Relaxed point defects in ScTi2NaSe2S4 (C2/m)

Each is one defect in a periodic cell, named by the atoms that it adds and removes. Nearby atoms may have rearranged, and its site needn't be the most stable one. Unless it was free, the lattice is the bulk crystal's, which may come from another functional.

One interstitial Ag atom (AgNa5S20Sc5Se10Ti10, net moment 0.7 μB), relaxed in r2SCAN+rVV10 with the lattice free:
51
Lattice="0.0002 -10.7451 -0.0265 -6.7526 5.3549 -6.7972 1.9994 16.0814 -13.5552" pbc="T T T"
S -3.629 14.185 -19.002
S -3.697 17.904 -18.993
Se -3.789 10.668 -18.832
Ag -1.799 17.958 -17.263
Se -5.077 5.375 -15.108
Se -2.029 10.684 -15.135
S -2.178 14.225 -14.986
S -2.164 7.205 -14.916
S -5.25 8.823 -14.926
S -5.252 12.524 -14.946
Ti -1.111 12.604 -13.652
Ti -4.167 3.5 -13.575
Sc -1.065 5.314 -13.627
Ti -1.055 8.911 -13.553
Sc -4.159 10.688 -13.558
Ti -4.205 7.15 -13.5
S 0.002 3.455 -12.259
S 0.014 7.146 -12.204
S -3.075 8.835 -12.175
S -3.08 12.565 -12.206
Se -3.192 5.315 -12.027
Se -0.137 10.732 -12.023
Na 1.1 8.833 -10.266
Na -2.387 0.02 -10.194
Na 0.722 5.176 -10.189
Na -5.416 5.3 -10.191
Se -4.573 -0.026 -8.358
Se -1.47 5.336 -8.315
S -1.582 -1.878 -8.188
S -4.682 3.474 -8.178
S -4.692 7.203 -8.183
S -1.606 1.835 -8.144
Ti -6.692 -3.579 -6.853
Ti -6.719 3.522 -6.856
Ti -3.639 -1.861 -6.816
Sc -6.73 -0.037 -6.818
Sc -0.514 -0.03 -6.781
Ti -3.633 1.774 -6.782
Ti -0.491 3.511 -6.784
Sc -3.631 5.338 -6.784
Ti -0.548 7.167 -6.742
S -2.547 -3.544 -5.433
S 0.571 -1.903 -5.413
S 0.549 1.827 -5.365
S -2.545 3.498 -5.372
Se -2.677 -0.082 -5.22
Se 0.439 5.339 -5.216
Na -1.777 -5.354 -3.405
Se -0.917 0.006 -1.594
S -1.064 -7.244 -1.399
S -1.045 -3.525 -1.408
